Relaxed point defects in InSCdAs (R3m)

Each is one defect in a periodic cell, named by the atoms that it adds and removes. Nearby atoms may have rearranged, and its site needn't be the most stable one. Unless it was free, the lattice is the bulk crystal's, which may come from another functional.

One S vacancy (As12Cd12In12S11, charge +2), relaxed in r2SCAN+rVV10:
47
Lattice="-8.4641 2.4434 -6.8762 -2.116 -8.5518 -6.8762 -10.5802 1.2217 6.8762" pbc="T T T"
Cd -10.564 -3.108 -10.213
As -4.298 -7.292 -7.776
As -6.324 -3.658 -7.806
As -14.834 -3.648 -7.793
As -8.458 -0.084 -7.776
As -10.578 -3.689 -7.731
In -16.913 -4.929 -6.959
In -12.742 -4.865 -6.938
In -8.412 -4.859 -6.931
In -10.621 -1.222 -6.905
S -16.876 -4.869 -4.426
S -12.67 -4.916 -4.409
S -8.442 -4.875 -4.415
S -4.261 -4.889 -4.425
S -10.592 -1.283 -4.392
S -6.355 -1.255 -4.426
S -18.995 -1.198 -4.427
S -14.804 -1.223 -4.395
S -12.754 2.459 -4.392
Cd -10.535 -6.087 -3.552
Cd -14.887 1.211 -3.551
Cd -14.773 -6.098 -3.538
Cd -6.368 -6.099 -3.509
Cd -12.737 -2.51 -3.549
Cd -8.463 -2.465 -3.509
Cd -4.258 -2.467 -3.541
Cd -16.905 -2.438 -3.525
Cd -11.11 0.914 -3.313
Cd -5.849 0.945 -3.335
As -10.54 -6.089 -0.915
As -8.455 -2.478 -0.917
As -4.243 -2.451 -0.93
As -12.685 -2.397 -0.94
As -14.762 1.203 -0.941
As -6.368 1.233 -0.858
As -10.558 1.227 -0.847
In -14.768 -3.618 -0.075
In -10.605 -3.634 -0.083
In -8.461 -0.06 -0.06
In -16.858 0.004 -0.078
In -6.341 -3.667 -0.033
In -12.674 0.009 0.027
In -4.254 -0.037 -0.029
S -12.703 -0.01 2.538
S -8.473 0.029 2.468
Cd -10.547 -1.206 3.338
In -10.593 1.209 6.346

One S vacancy (As12Cd12In12S11, charge -2), loosely relaxed in r2SCAN+rVV10:
47
Lattice="-8.4641 2.4434 -6.8762 -2.116 -8.5518 -6.8762 -10.5802 1.2217 6.8762" pbc="T T T"
Cd -11.038 -4.232 -10.502
As -10.597 -3.621 -7.876
As -14.774 -3.671 -7.821
As -6.329 -3.725 -7.821
As -8.439 0.132 -7.756
As -3.895 -7.555 -7.564
In -8.508 -4.907 -7.008
In -16.885 -4.853 -6.894
In -12.643 -4.877 -6.888
In -10.522 -1.179 -6.926
In -8.082 2.209 -6.011
S -8.579 -4.881 -4.435
S -4.313 -4.858 -4.432
S -12.668 -4.808 -4.353
S -6.342 -1.329 -4.418
S -14.833 -1.22 -4.414
S -10.552 -0.946 -4.376
S -16.755 -4.932 -4.347
S -19.211 -1.363 -4.337
Cd -6.441 1.258 -3.878
Cd -6.435 -6.06 -3.579
Cd -16.998 -2.471 -3.566
Cd -8.548 -2.397 -3.568
Cd -10.387 1.834 -3.639
Cd -4.203 -2.463 -3.544
Cd -12.619 -2.305 -3.53
Cd -14.858 1.228 -3.526
Cd -10.644 -6.156 -3.428
Cd -14.684 -6.145 -3.323
As -6.331 1.233 -1.148
As -10.557 1.259 -0.992
As -12.701 -2.457 -0.908
As -8.494 -2.454 -0.925
As -4.215 -2.421 -0.923
As -14.822 1.23 -0.9
As -10.644 -6.183 -0.787
In -4.166 0.082 -0.154
In -14.808 -3.805 -0.095
In -6.339 -3.653 -0.091
In -16.966 -0.048 -0.084
In -12.67 0.008 -0.092
In -8.42 0.029 -0.124
In -10.589 -3.708 0.005
S -8.516 -0.017 2.436
S -4.363 0.061 2.404
S -12.67 0.025 2.46
Cd -10.633 -1.33 3.356

One S vacancy (As12Cd12In12S11, charge -1, atomic moments summing to 0.5 μB), relaxed in r2SCAN+rVV10:
47
Lattice="-8.4641 2.4434 -6.8762 -2.116 -8.5518 -6.8762 -10.5802 1.2217 6.8762" pbc="T T T"
In -10.478 -6.114 -12.856
Cd -10.703 -3.909 -10.606
As -10.58 -3.664 -7.927
As -14.825 -3.673 -7.81
As -6.361 -3.685 -7.792
As -8.454 0.239 -7.665
As -3.984 -7.475 -7.649
In -8.505 -4.916 -6.965
In -10.511 -1.2 -7.014
In -16.936 -4.867 -6.879
In -12.671 -4.861 -6.948
S -12.68 2.452 -4.463
S -12.68 -4.87 -4.402
S -8.574 -4.944 -4.399
S -4.283 -4.876 -4.428
S -6.35 -1.291 -4.421
S -14.813 -1.224 -4.413
S -10.556 -1.153 -4.445
S -16.882 -4.929 -4.334
S -19.101 -1.218 -4.326
Cd -6.521 1.237 -3.766
Cd -10.422 1.377 -3.665
Cd -6.39 -6.103 -3.566
Cd -8.489 -2.473 -3.562
Cd -4.202 -2.444 -3.571
Cd -16.957 -2.46 -3.536
Cd -12.666 -2.407 -3.531
Cd -14.788 1.228 -3.533
Cd -10.672 -6.169 -3.374
Cd -14.752 -6.141 -3.415
As -6.344 1.221 -1.076
As -10.519 1.256 -1.01
As -12.694 -2.461 -0.912
As -8.482 -2.462 -0.93
As -4.216 -2.433 -0.949
As -14.823 1.233 -0.912
As -10.711 -6.19 -0.704
In -4.173 0.058 -0.158
In -14.83 -3.747 -0.095
In -6.33 -3.657 -0.086
In -16.986 0.003 -0.086
In -12.669 0.013 -0.136
In -8.421 0.002 -0.087
In -10.575 -3.691 0.004
S -12.655 0.023 2.422
S -8.461 -0.004 2.464
Cd -10.595 -1.186 3.442

One As vacancy (As11Cd12In12S12, charge -3), relaxed in r2SCAN+rVV10:
47
Lattice="-8.4641 2.4434 -6.8762 -2.116 -8.5518 -6.8762 -10.5802 1.2217 6.8762" pbc="T T T"
S -10.567 -6.098 -11.043
Cd -10.515 -3.58 -10.373
As -6.417 -3.703 -7.871
As -15.056 -3.766 -7.752
As -3.963 -7.401 -7.734
As -10.65 -3.558 -7.747
As -8.392 0.273 -7.731
In -17.622 -4.817 -7.364
In -8.55 -4.931 -6.983
In -12.816 -4.812 -6.873
In -10.486 -1.085 -6.922
In -20.539 -4.525 -6.672
S -16.923 -4.913 -4.535
S -8.392 -4.841 -4.467
S -19.065 -1.201 -4.537
S -14.854 -1.245 -4.473
S -12.632 -4.889 -4.354
S -4.226 -4.879 -4.438
S -10.582 -1.195 -4.38
S -6.34 -1.217 -4.437
S -12.673 2.433 -4.379
Cd -17.029 -2.496 -3.636
Cd -6.332 -6.082 -3.482
Cd -14.826 -6.026 -3.497
Cd -12.764 -2.443 -3.514
Cd -8.435 -2.435 -3.479
Cd -4.224 -2.437 -3.548
Cd -14.841 1.165 -3.515
Cd -6.243 1.236 -3.492
Cd -10.597 1.213 -3.424
Cd -10.356 -5.98 -2.997
As -8.676 -2.6 -0.873
As -12.691 -2.409 -0.906
As -4.251 -2.45 -0.913
As -6.293 1.114 -0.867
As -14.781 1.208 -0.907
As -10.524 1.254 -0.813
In -10.865 -4.305 -0.511
In -14.832 -3.671 -0.152
In -6.434 -3.714 -0.153
In -16.945 -0.013 -0.153
In -8.458 -0.139 0.009
In -12.672 0.014 -0.012
In -4.07 0.02 -0.045
S -12.665 0.017 2.53
S -8.432 0.06 2.529
Cd -10.514 -1.275 3.384

One As vacancy (As11Cd12In12S12, charge +1), relaxed in r2SCAN+rVV10:
47
Lattice="-8.4641 2.4434 -6.8762 -2.116 -8.5518 -6.8762 -10.5802 1.2217 6.8762" pbc="T T T"
S -10.541 -6.019 -11.239
Cd -10.61 -3.61 -10.31
As -14.845 -3.58 -7.839
As -6.426 -3.649 -7.791
As -4.142 -7.29 -7.745
As -10.558 -3.498 -7.71
As -8.401 0.389 -7.74
In -8.524 -4.962 -7.01
In -12.686 -4.791 -6.969
In -6.51 -1.199 -6.915
In -10.491 -0.998 -6.885
In -16.524 -5.176 -6.777
S -16.971 -4.872 -4.37
S -12.75 -4.858 -4.394
S -8.489 -4.916 -4.423
S -4.251 -4.874 -4.42
S -19.089 -1.207 -4.382
S -14.806 -1.22 -4.359
S -10.558 -1.162 -4.366
S -6.417 -1.245 -4.378
S -12.663 2.435 -4.384
Cd -10.635 -6.167 -4.178
Cd -6.345 -6.123 -3.602
Cd -4.28 -2.448 -3.563
Cd -14.848 -6.138 -3.458
Cd -8.511 -2.474 -3.475
Cd -16.974 -2.381 -3.522
Cd -12.664 -2.398 -3.5
Cd -14.759 1.234 -3.513
Cd -6.41 1.186 -3.49
Cd -10.52 1.27 -3.5
As -8.65 -2.754 -0.869
As -12.624 -2.512 -0.903
As -4.24 -2.415 -0.934
As -14.838 1.077 -0.899
As -6.383 1.082 -0.877
As -10.541 1.27 -0.879
In -14.844 -3.582 -0.102
In -8.549 -0.238 -0.103
In -12.333 -6.82 0.002
In -10.786 -4.206 -0.014
In -6.358 -3.592 0.005
In -12.619 -0.068 -0.048
In -4.158 0.019 -0.043
S -8.471 -0.091 2.475
S -12.729 0.009 2.481
Cd -10.646 -1.223 3.418

One As vacancy (As11Cd12In12S12, charge -1), relaxed in r2SCAN+rVV10:
47
Lattice="-8.4641 2.4434 -6.8762 -2.116 -8.5518 -6.8762 -10.5802 1.2217 6.8762" pbc="T T T"
S -10.436 -6.018 -11.255
Cd -10.574 -3.608 -10.327
As -15.118 -3.742 -7.762
As -6.432 -3.707 -7.795
As -3.919 -7.406 -7.686
As -10.667 -3.54 -7.712
As -8.375 0.338 -7.673
In -17.445 -4.951 -6.969
In -8.572 -4.95 -7.015
In -12.867 -4.794 -6.956
In -10.48 -1.049 -6.926
S -16.909 -4.912 -4.391
S -8.468 -4.897 -4.424
S -4.256 -4.894 -4.408
S -12.733 -4.843 -4.375
S -19.057 -1.173 -4.36
S -14.833 -1.247 -4.438
S -10.562 -1.156 -4.382
S -6.372 -1.241 -4.408
S -12.63 2.42 -4.387
Cd -10.615 -6.144 -4.157
Cd -4.242 -2.445 -3.558
Cd -6.332 -6.137 -3.486
Cd -16.971 -2.472 -3.537
Cd -12.694 -2.362 -3.484
Cd -8.482 -2.429 -3.484
Cd -14.731 1.159 -3.486
Cd -6.298 1.203 -3.464
Cd -10.459 1.29 -3.516
Cd -14.853 -6.125 -3.402
As -8.684 -2.689 -0.881
As -4.255 -2.457 -0.923
As -12.738 -2.378 -0.886
As -14.785 1.164 -0.89
As -10.479 1.277 -0.881
As -6.293 1.084 -0.846
In -14.852 -3.687 -0.115
In -6.413 -3.711 -0.106
In -8.471 -0.208 -0.087
In -16.975 -0.011 -0.116
In -4.044 0.001 -0.053
In -11.902 -6.839 -0.002
In -10.909 -4.051 -0.044
In -12.629 0.049 -0.047
S -8.436 -0.073 2.493
S -12.683 0.013 2.497
Cd -10.615 -1.219 3.489

One As vacancy (As11Cd12In12S12, charge -2, atomic moments summing to 0.5 μB), relaxed in r2SCAN+rVV10:
47
Lattice="-8.4641 2.4434 -6.8762 -2.116 -8.5518 -6.8762 -10.5802 1.2217 6.8762" pbc="T T T"
S -10.497 -6.06 -11.226
Cd -10.547 -3.616 -10.368
As -15.07 -3.755 -7.757
As -6.448 -3.721 -7.819
As -3.952 -7.393 -7.737
As -10.657 -3.556 -7.744
As -8.381 0.276 -7.738
In -17.509 -4.893 -7.149
In -8.587 -4.957 -6.95
In -12.823 -4.819 -6.891
In -10.488 -1.076 -6.932
S -16.927 -4.909 -4.479
S -19.065 -1.206 -4.481
S -14.852 -1.242 -4.451
S -12.646 -4.88 -4.352
S -8.458 -4.881 -4.407
S -4.239 -4.886 -4.428
S -10.571 -1.179 -4.392
S -6.352 -1.225 -4.429
S -12.652 2.433 -4.389
Cd -17.009 -2.486 -3.577
Cd -4.227 -2.437 -3.557
Cd -14.822 -6.06 -3.483
Cd -6.336 -6.098 -3.488
Cd -12.736 -2.417 -3.517
Cd -8.453 -2.434 -3.488
Cd -14.806 1.178 -3.516
Cd -6.287 1.227 -3.489
Cd -10.514 1.258 -3.498
Cd -10.49 -6.049 -3.173
As -8.674 -2.617 -0.88
As -4.256 -2.456 -0.921
As -12.725 -2.388 -0.911
As -6.291 1.101 -0.865
As -14.779 1.174 -0.91
As -10.502 1.267 -0.871
In -10.879 -4.16 -0.274
In -14.846 -3.672 -0.137
In -6.434 -3.712 -0.124
In -16.952 -0.023 -0.139
In -4.058 0.006 -0.052
In -11.998 -6.926 -0.013
In -8.468 -0.14 -0.01
In -12.645 0.031 -0.038
S -12.668 0.017 2.504
S -8.433 0.046 2.528
Cd -10.541 -1.25 3.392

One In vacancy (As12Cd12In11S12, charge -3), loosely relaxed in r2SCAN+rVV10:
47
Lattice="-8.4641 2.4434 -6.8762 -2.116 -8.5518 -6.8762 -10.5802 1.2217 6.8762" pbc="T T T"
S -10.57 -6.098 -11.373
Cd -10.569 -3.773 -10.427
As -14.83 -3.698 -7.79
As -10.567 -3.597 -7.789
As -6.303 -3.639 -7.749
As -8.514 0.541 -7.655
As -3.78 -7.648 -7.641
In -8.452 -4.882 -6.969
In -17.065 -4.806 -6.981
In -10.441 -1.085 -7.026
In -12.668 -4.864 -6.899
S -16.9 -4.903 -4.394
S -12.684 -4.893 -4.377
S -8.464 -4.889 -4.401
S -4.218 -4.91 -4.44
S -19.044 -1.192 -4.395
S -14.822 -1.229 -4.408
S -10.583 -1.194 -4.433
S -6.363 -1.2 -4.44
S -12.671 2.427 -4.43
Cd -4.256 -2.458 -3.569
Cd -6.436 1.283 -3.558
Cd -6.325 -6.123 -3.544
Cd -16.973 -2.469 -3.494
Cd -12.678 -2.442 -3.516
Cd -8.469 -2.419 -3.546
Cd -14.8 1.233 -3.518
Cd -10.467 1.285 -3.546
Cd -14.836 -6.121 -3.324
Cd -10.551 -6.089 -3.313
As -12.7 -2.471 -0.897
As -8.503 -2.444 -0.914
As -4.243 -2.446 -0.937
As -14.84 1.237 -0.9
As -10.566 1.229 -0.903
As -6.28 1.197 -0.917
As -10.927 -6.31 -0.747
In -14.8 -3.896 -0.161
In -17.122 0.126 -0.161
In -10.583 -3.824 -0.103
In -6.358 -3.671 -0.085
In -12.72 -0.011 -0.053
In -4.04 0.056 -0.146
In -8.428 0.012 -0.024
S -12.705 -0.002 2.472
S -8.462 0.012 2.499
Cd -10.601 -1.232 3.539

One In vacancy (As12Cd12In11S12, charge -2, atomic moments summing to 0.6 μB), loosely relaxed in r2SCAN+rVV10:
47
Lattice="-8.4641 2.4434 -6.8762 -2.116 -8.5518 -6.8762 -10.5802 1.2217 6.8762" pbc="T T T"
S -10.534 -6.083 -11.403
Cd -10.584 -3.778 -10.411
As -14.887 -3.674 -7.791
As -10.584 -3.557 -7.78
As -6.34 -3.661 -7.745
As -3.72 -7.63 -7.645
As -8.465 0.59 -7.648
In -8.498 -4.907 -6.971
In -10.425 -1.05 -6.991
In -17.061 -4.909 -6.915
In -12.704 -4.846 -6.919
S -16.903 -4.913 -4.365
S -12.708 -4.872 -4.394
S -8.497 -4.906 -4.396
S -4.229 -4.914 -4.431
S -19.053 -1.19 -4.366
S -14.814 -1.223 -4.395
S -10.562 -1.173 -4.419
S -6.368 -1.208 -4.433
S -12.645 2.436 -4.42
Cd -6.341 -6.114 -3.55
Cd -4.256 -2.459 -3.593
Cd -8.466 -2.434 -3.552
Cd -10.43 1.309 -3.553
Cd -10.61 -6.128 -3.455
Cd -16.968 -2.467 -3.49
Cd -12.66 -2.426 -3.528
Cd -14.776 1.244 -3.529
Cd -6.446 1.27 -3.538
Cd -14.818 -6.129 -3.326
As -4.217 -2.433 -0.952
As -8.513 -2.503 -0.915
As -12.742 -2.45 -0.909
As -14.839 1.189 -0.909
As -10.546 1.243 -0.912
As -6.258 1.165 -0.906
As -10.858 -6.27 -0.836
In -14.83 -3.89 -0.145
In -6.344 -3.66 -0.055
In -17.127 0.097 -0.147
In -4.008 0.053 -0.118
In -10.67 -3.769 -0.04
In -12.69 0.005 -0.042
In -8.433 -0.026 -0.045
S -12.7 -0.002 2.477
S -8.456 -0.02 2.48
Cd -10.6 -1.219 3.546

One interstitial S atom (As12Cd12In12S13, charge -2), relaxed in r2SCAN+rVV10:
49
Lattice="-8.4641 2.4434 -6.8762 -2.116 -8.5518 -6.8762 -10.5802 1.2217 6.8762" pbc="T T T"
S -10.643 -6.149 -11.186
Cd -10.262 -3.77 -10.278
As -6.287 -3.634 -7.906
As -4.238 -7.303 -7.771
As -14.773 -3.652 -7.827
As -8.438 -0.025 -7.768
As -8.436 -7.155 -7.666
As -10.412 -3.734 -7.665
In -16.917 -4.858 -6.979
In -10.574 -1.248 -6.952
In -12.643 -4.862 -6.949
In -4.215 -4.852 -6.818
In -6.305 -1.234 -6.811
In -8.531 2.401 -6.819
In -8.29 -4.79 -6.476
S -6.513 -3.76 -4.726
S -16.882 -4.723 -4.45
S -18.884 -1.267 -4.451
S -14.617 -1.11 -4.484
S -12.929 -4.899 -4.423
S -10.524 -1.254 -4.406
S -12.692 2.504 -4.404
S -3.765 -5.051 -4.35
S -6.255 -0.737 -4.344
S -9.089 -5.252 -4.113
Cd -6.436 -5.991 -3.563
Cd -8.411 -2.589 -3.559
Cd -4.4 -2.543 -3.641
Cd -16.684 -2.299 -3.59
Cd -14.985 -6.175 -3.505
Cd -12.625 -2.487 -3.541
Cd -10.648 1.178 -3.512
Cd -14.81 1.302 -3.536
Cd -11.116 -6.425 -3.433
Cd -6.272 1.549 -3.403
As -4.18 -2.417 -1.004
As -12.678 -2.445 -0.932
As -8.434 -2.42 -0.948
As -14.807 1.239 -0.928
As -10.569 1.227 -0.902
As -10.67 -6.162 -0.847
In -10.553 -3.673 -0.102
In -6.29 -3.632 -0.138
In -12.688 0.006 -0.064
In -8.414 0.031 -0.074
In -4.25 0.013 -0.075
S -8.59 -0.203 2.452
S -12.759 -0.039 2.468
Cd -10.723 -1.341 3.372

One interstitial S atom (As12Cd12In12S13, charge -1, atomic moments summing to 0.7 μB), loosely relaxed in r2SCAN+rVV10:
49
Lattice="-8.4641 2.4434 -6.8762 -2.116 -8.5518 -6.8762 -10.5802 1.2217 6.8762" pbc="T T T"
S -10.6 -6.126 -11.195
Cd -10.324 -3.719 -10.319
As -6.301 -3.64 -7.854
As -4.22 -7.314 -7.782
As -14.776 -3.659 -7.793
As -8.44 -0.003 -7.781
As -8.432 -7.215 -7.71
As -10.463 -3.702 -7.708
In -16.906 -4.878 -6.955
In -10.57 -1.227 -6.963
In -12.646 -4.866 -6.933
In -8.508 2.415 -6.831
In -8.366 -4.834 -6.616
S -6.74 -3.879 -4.635
S -14.653 -1.13 -4.472
S -3.866 -4.989 -4.379
S -12.859 -4.89 -4.405
S -16.867 -4.745 -4.431
S -18.896 -1.25 -4.428
S -10.552 -1.214 -4.421
S -6.245 -0.851 -4.377
S -12.671 2.465 -4.422
S -9.026 -5.225 -4.166
Cd -4.372 -2.525 -3.632
Cd -16.712 -2.319 -3.551
Cd -14.933 -6.16 -3.517
Cd -6.352 -6.116 -3.514
Cd -12.639 -2.461 -3.535
Cd -8.489 -2.453 -3.507
Cd -10.604 1.209 -3.5
Cd -14.794 1.281 -3.539
Cd -11.084 -6.407 -3.372
Cd -6.253 1.472 -3.445
As -4.19 -2.424 -1.001
As -12.67 -2.434 -0.931
As -8.44 -2.416 -0.912
As -14.791 1.234 -0.934
As -10.563 1.232 -0.894
As -10.633 -6.143 -0.822
In -10.557 -3.659 -0.076
In -6.294 -3.635 -0.126
In -12.679 0.009 -0.05
In -8.42 0.035 -0.06
In -4.229 0.004 -0.088
In -14.78 -3.643 0.002
In -16.89 0.013 0.007
S -8.547 -0.149 2.468
S -12.738 -0.028 2.474
Cd -10.684 -1.309 3.36

One interstitial As atom (As13Cd12In12S12, charge +1), loosely relaxed in r2SCAN+rVV10:
49
Lattice="-8.4641 2.4434 -6.8762 -2.116 -8.5518 -6.8762 -10.5802 1.2217 6.8762" pbc="T T T"
Cd -10.582 -3.778 -10.677
As -10.66 -3.796 -8.005
As -4.098 -7.256 -7.92
As -6.408 -3.596 -7.917
As -8.527 -0.279 -7.876
As -14.924 -3.585 -7.843
As -8.173 -7.268 -7.676
In -12.824 -4.88 -7.062
In -17.071 -4.769 -6.969
In -8.491 -4.796 -6.998
In -10.675 -1.448 -6.976
In -8.473 1.64 -6.296
S -4.288 -4.922 -4.471
S -12.768 -4.798 -4.518
S -8.476 -4.83 -4.478
S -10.613 -1.315 -4.455
S -17 -4.83 -4.44
S -6.309 -1.256 -4.442
S -14.839 -1.161 -4.435
S -12.635 2.416 -4.316
S -8.506 2.074 -3.868
Cd -10.656 -6.003 -3.759
Cd -14.842 -6.043 -3.691
Cd -6.401 -6.088 -3.574
Cd -16.977 -2.365 -3.646
Cd -8.461 -2.423 -3.579
Cd -4.256 -2.53 -3.538
Cd -12.767 -2.41 -3.547
Cd -14.819 1.247 -3.532
Cd -6.185 1.068 -3.367
Cd -10.763 0.975 -3.303
As -10.472 -5.686 -1.168
As -8.298 -2.196 -0.988
As -12.759 -2.35 -0.947
As -4.175 -2.447 -0.932
As -14.82 1.33 -0.922
As -10.573 1.163 -0.748
In -14.93 -3.574 -0.129
In -6.323 -3.601 -0.077
In -10.449 -3.258 -0.137
In -16.845 -0.008 -0.085
In -12.758 0.045 0.013
In -8.268 0.191 -0.036
As -12.517 -5.693 0.12
In -3.994 -0.061 0.066
S -10.588 -3.548 2.393
S -12.766 0.027 2.529
S -8.437 0.071 2.496
Cd -10.587 -1.104 3.262

One interstitial As atom (As13Cd12In12S12, charge +3), loosely relaxed in r2SCAN+rVV10:
49
Lattice="-8.4641 2.4434 -6.8762 -2.116 -8.5518 -6.8762 -10.5802 1.2217 6.8762" pbc="T T T"
S -10.552 -6.089 -11.39
Cd -10.533 -3.67 -10.506
As -8.765 -7.124 -7.915
As -10.554 -4.03 -7.913
As -4.254 -7.481 -7.796
As -14.69 -3.58 -7.769
As -6.236 -3.604 -7.76
As -8.602 0.048 -7.792
In -12.75 -5.044 -6.921
In -16.768 -4.834 -6.863
In -8.306 -4.797 -6.85
In -10.627 -1.712 -6.937
In -4.187 -4.929 -6.799
In -14.754 -1.191 -6.762
In -6.353 -1.166 -6.799
As -10.605 1.206 -6.668
S -12.726 -4.959 -4.406
S -8.437 -4.866 -4.38
S -10.589 -1.341 -4.44
S -12.81 2.5 -4.446
S -16.888 -4.853 -4.35
S -4.22 -4.893 -4.307
S -18.993 -1.204 -4.348
S -14.756 -1.192 -4.288
S -6.347 -1.207 -4.306
Cd -10.634 1.201 -3.655
Cd -14.833 -6.197 -3.588
Cd -10.578 -6.106 -3.643
Cd -4.192 -2.421 -3.594
Cd -6.333 1.267 -3.631
Cd -6.369 -6.102 -3.489
Cd -12.691 -2.544 -3.524
Cd -8.469 -2.457 -3.486
Cd -16.89 -2.423 -3.501
Cd -14.898 1.273 -3.528
As -10.282 -5.941 -1.039
As -10.738 1.129 -1.046
As -12.661 -2.581 -0.918
As -8.328 -2.38 -0.889
As -4.102 -2.371 -0.923
As -14.907 1.314 -0.921
In -12.86 -0.1 -0.173
In -12.307 -7.11 -0.116
In -4.679 0.201 -0.071
In -10.449 -3.561 0.016
In -8.624 0.034 -0.046
S -12.725 -0.018 2.368
S -8.542 0.012 2.469
Cd -10.665 -1.194 3.29

One interstitial As atom (As13Cd12In12S12, charge -1), loosely relaxed in r2SCAN+rVV10:
49
Lattice="-8.4641 2.4434 -6.8762 -2.116 -8.5518 -6.8762 -10.5802 1.2217 6.8762" pbc="T T T"
In -10.552 -6.115 -13.695
S -10.62 -6.059 -11.188
Cd -10.545 -3.574 -10.454
As -10.471 -3.625 -7.86
As -8.385 0.016 -7.758
As -4.194 -7.335 -7.729
As -14.592 -3.73 -7.714
In -8.229 -4.735 -7.092
In -16.771 -4.872 -6.918
In -10.488 -1.221 -6.895
In -12.438 -4.901 -6.702
As -7.864 -4.423 -4.573
S -10.101 -4.625 -4.487
S -18.944 -1.268 -4.461
S -14.544 -1.233 -4.473
S -4.195 -4.864 -4.446
S -16.969 -4.809 -4.394
S -10.48 -1.09 -4.371
S -6.106 -0.978 -4.428
S -12.684 2.431 -4.367
S -13.082 -5.004 -4.27
Cd -16.703 -2.345 -3.714
Cd -12.442 -2.606 -3.55
Cd -4.189 -2.464 -3.528
Cd -8.247 -2.088 -3.502
Cd -14.734 1.133 -3.511
Cd -6.366 1.373 -3.462
Cd -15.107 -6.255 -3.437
Cd -6.318 -6.162 -3.433
Cd -10.602 1.277 -3.436
Cd -11.061 -6.49 -3.251
As -16.71 -2.317 -1.132
As -12.586 -2.433 -0.943
As -8.332 -2.395 -0.904
As -4.121 -2.412 -0.925
As -14.69 1.246 -0.912
As -6.297 1.295 -0.862
As -10.52 -6.163 -0.759
As -10.485 1.257 -0.83
In -6.22 -3.687 -0.124
In -14.73 -3.629 -0.101
In -10.463 -3.646 -0.135
In -16.812 0.045 -0.063
In -12.596 -0.002 -0.038
In -8.38 0.023 0.025
In -4.209 0.02 -0.013
S -8.45 -0.183 2.543
S -12.641 -0.07 2.491
Cd -10.582 -1.355 3.387

One interstitial As atom (As13Cd12In12S12, charge -3), loosely relaxed in r2SCAN+rVV10:
49
Lattice="-8.4641 2.4434 -6.8762 -2.116 -8.5518 -6.8762 -10.5802 1.2217 6.8762" pbc="T T T"
S -10.642 -6.143 -11.144
Cd -8.359 -6.941 -10.219
Cd -10.195 -3.772 -10.212
As -6.382 -3.691 -8.23
As -14.803 -3.697 -7.856
As -4.26 -7.256 -7.705
As -8.411 -0.064 -7.705
As -8.456 -7.165 -7.615
As -10.425 -3.749 -7.608
In -16.957 -4.938 -7.027
In -12.671 -4.851 -6.916
In -10.58 -1.252 -6.929
In -4.425 -4.758 -6.769
In -6.337 -1.464 -6.761
In -8.572 2.38 -6.778
In -8.292 -4.8 -6.453
As -6.421 -3.705 -4.943
S -14.55 -1.07 -4.605
S -16.868 -4.75 -4.515
S -18.899 -1.237 -4.51
S -12.923 -4.882 -4.387
S -10.533 -1.245 -4.377
S -12.685 2.491 -4.376
S -3.656 -5.033 -4.29
S -6.194 -0.652 -4.287
S -9.066 -5.247 -4.018
Cd -16.63 -2.268 -3.852
Cd -4.31 -2.48 -3.657
Cd -6.342 -5.963 -3.608
Cd -8.361 -2.551 -3.607
Cd -12.651 -2.455 -3.503
Cd -10.643 1.179 -3.478
Cd -14.799 1.271 -3.505
Cd -11.105 -6.411 -3.396
Cd -14.989 -6.132 -3.443
As -8.484 -2.427 -0.979
As -4.164 -2.411 -1.02
As -12.788 -2.447 -0.9
As -14.865 1.135 -0.901
As -10.564 1.229 -0.87
As -10.711 -6.186 -0.811
In -6.304 -3.644 -0.257
In -10.632 -3.67 -0.145
In -4.255 0.006 -0.052
In -12.683 0.006 -0.048
In -8.421 -0.002 -0.042
S -8.575 -0.201 2.486
S -12.687 0.008 2.492
Cd -10.696 -1.359 3.434

One interstitial As atom (As13Cd12In12S12, charge +2, atomic moments summing to 0.6 μB), relaxed in r2SCAN+rVV10:
49
Lattice="-8.4641 2.4434 -6.8762 -2.116 -8.5518 -6.8762 -10.5802 1.2217 6.8762" pbc="T T T"
S -10.591 -6.267 -11.286
Cd -10.612 -3.703 -10.693
As -10.707 -3.746 -8.014
As -6.589 -3.536 -7.903
As -8.469 -0.291 -7.907
As -4.176 -7.302 -7.804
As -14.889 -3.608 -7.795
In -12.798 -4.953 -7.049
In -8.623 -4.842 -6.944
In -4.605 -4.7 -6.906
In -10.617 -1.394 -6.943
In -14.663 -1.202 -6.882
In -8.488 2.016 -6.92
In -16.921 -4.874 -6.821
S -12.715 -4.906 -4.498
S -18.972 -1.196 -4.488
S -8.542 -4.87 -4.427
S -4.365 -4.835 -4.402
S -10.596 -1.309 -4.425
S -14.765 -1.205 -4.366
S -6.32 -1.219 -4.4
S -16.929 -4.894 -4.324
S -12.659 2.455 -4.301
Cd -14.775 -6.097 -3.573
Cd -10.648 -6.091 -3.573
Cd -12.705 -2.525 -3.567
Cd -16.895 -2.423 -3.623
Cd -8.45 -2.445 -3.611
Cd -6.448 -6.075 -3.525
Cd -4.254 -2.442 -3.48
Cd -10.59 1.107 -3.521
Cd -14.79 1.226 -3.508
Cd -6.349 1.18 -3.484
As -8.179 -2.288 -1.013
As -10.624 -6.081 -0.927
As -12.688 -2.507 -0.923
As -4.123 -2.398 -0.886
As -10.559 1.116 -0.916
As -14.756 1.245 -0.896
As -6.251 1.285 -0.89
In -10.214 -3.463 -0.112
As -12.724 -4.91 -0.001
In -16.834 0.048 -0.013
In -8.363 0.105 -0.006
In -12.673 -0.01 0.054
In -4.22 0.003 0.09
S -8.42 0.015 2.51
S -12.693 -0.009 2.552
Cd -10.541 -1.227 3.249
